Relaxed structures: Ti3Fe8Al

One point defect at a time was put into Ti3Fe8Al: Ti vacancy (next to 12 Fe and 4 Ti); Fe vacancy (site 1 of 4); Al-on-Fe antisite (site 2 of 4). The perfect cell has 36 atoms. Its lattice was held, and the atoms relaxed.

A neutral Ti vacancy (next to 12 Fe and 4 Ti) in Ti3Fe8Al (P3m1), 36-atom cell, spin-polarized, relaxed in r2SCAN (doubtful):
{"group": "P31m", "cell": {"a": 8.34, "c": 7.821}, "sites": [["Al", "3c", 0, 0.6679, 0.1223], ["Fe", "3c", 0, 0.1649, 0.3045], ["Fe", "3c", 0, 0.3319, 0.5599], ["Fe", "3c", 0, 0.3362, 0.0598], ["Fe", "3c", 0, 0.5035, 0.8094], ["Fe", "6d", 0.1648, 0.8311, 0.8096], ["Fe", "6d", 0.1667, 0.5038, 0.3095], ["Ti", "1a", 0, 0, 0.9914], ["Ti", "2b", "1/3", "2/3", 0.0029], ["Ti", "2b", "1/3", "2/3", 0.6213], ["Ti", "3c", 0, 0.677, 0.4959]]}

A neutral Ti vacancy (next to 12 Fe and 4 Ti) in Ti3Fe8Al (P3m1), 36-atom cell, spin-polarized, relaxed in PBEsol:
{"group": "P31m", "cell": {"a": 8.033, "c": 7.608}, "sites": [["Al", "3c", 0, 0.3304, 0.8773], ["Fe", "3c", 0, 0.4946, 0.1894], ["Fe", "3c", 0, 0.6621, 0.436], ["Fe", "3c", 0, 0.6651, 0.94], ["Fe", "3c", 0, 0.838, 0.695], ["Fe", "6d", 0.1626, 0.3339, 0.191], ["Fe", "6d", 0.1693, 0.6648, 0.6897], ["Ti", "1a", 0, 0, 0.0228], ["Ti", "2b", "1/3", "2/3", 0.3771], ["Ti", "2b", "1/3", "2/3", 0.9996], ["Ti", "3c", 0, 0.3122, 0.5056]]}

A neutral Fe vacancy (site 1 of 4) in Ti3Fe8Al (P3m1), 36-atom cell, spin-polarized, relaxed in r2SCAN (doubtful):
{"group": "P31m", "cell": {"a": 8.34, "c": 7.821}, "sites": [["Al", "3c", 0, 0.3342, 0.1221], ["Fe", "1a", 0, 0, 0.0612], ["Fe", "2b", "1/3", "2/3", 0.0602], ["Fe", "2b", "1/3", "2/3", 0.5599], ["Fe", "3c", 0, 0.1663, 0.795], ["Fe", "3c", 0, 0.8344, 0.3229], ["Fe", "6d", 0.1642, 0.4952, 0.81], ["Fe", "6d", 0.1652, 0.669, 0.3081], ["Ti", "3c", 0, 0.3377, 0.4925], ["Ti", "3c", 0, 0.6621, 0.6193], ["Ti", "3c", 0, 0.6679, 0.0016]]}

A neutral Fe vacancy (site 1 of 4) in Ti3Fe8Al (P3m1), 36-atom cell, spin-polarized, relaxed in PBEsol:
{"group": "P31m", "cell": {"a": 8.033, "c": 7.608}, "sites": [["Al", "3c", 0, 0.6659, 0.8804], ["Fe", "1a", 0, 0, 0.9418], ["Fe", "2b", "1/3", "2/3", 0.436], ["Fe", "2b", "1/3", "2/3", 0.9405], ["Fe", "3c", 0, 0.1676, 0.6885], ["Fe", "3c", 0, 0.8323, 0.1952], ["Fe", "6d", 0.1618, 0.6663, 0.1907], ["Fe", "6d", 0.1635, 0.4961, 0.6901], ["Ti", "3c", 0, 0.3328, 0.9979], ["Ti", "3c", 0, 0.3334, 0.3726], ["Ti", "3c", 0, 0.6658, 0.5154]]}

A neutral Al-on-Fe antisite (site 2 of 4) in Ti3Fe8Al (P3m1), 36-atom cell, spin-polarized, relaxed in r2SCAN (doubtful):
{"group": "P31m", "cell": {"a": 8.34, "c": 7.821}, "sites": [["Al", "1a", 0, 0, 0.0604], ["Al", "3c", 0, 0.3362, 0.122], ["Fe", "1a", 0, 0, 0.5626], ["Fe", "2b", "1/3", "2/3", 0.0602], ["Fe", "2b", "1/3", "2/3", 0.5604], ["Fe", "3c", 0, 0.1699, 0.8073], ["Fe", "3c", 0, 0.8308, 0.3123], ["Fe", "6d", 0.1638, 0.496, 0.8097], ["Fe", "6d", 0.1653, 0.6672, 0.3087], ["Ti", "3c", 0, 0.3332, 0.4909], ["Ti", "3c", 0, 0.6607, 0.0011], ["Ti", "3c", 0, 0.6649, 0.62]]}

A neutral Al-on-Fe antisite (site 2 of 4) in Ti3Fe8Al (P3m1), 36-atom cell, spin-polarized, relaxed in PBEsol (doubtful):
{"group": "P31m", "cell": {"a": 8.033, "c": 7.608}, "sites": [["Al", "1a", 0, 0, 0.9392], ["Al", "3c", 0, 0.6637, 0.8768], ["Fe", "1a", 0, 0, 0.435], ["Fe", "2b", "1/3", "2/3", 0.4371], ["Fe", "2b", "1/3", "2/3", 0.9399], ["Fe", "3c", 0, 0.1733, 0.6844], ["Fe", "3c", 0, 0.8268, 0.1936], ["Fe", "6d", 0.1633, 0.6674, 0.1903], ["Fe", "6d", 0.1635, 0.4972, 0.6914], ["Ti", "3c", 0, 0.3337, 0.3768], ["Ti", "3c", 0, 0.339, 0.005], ["Ti", "3c", 0, 0.6656, 0.512]]}
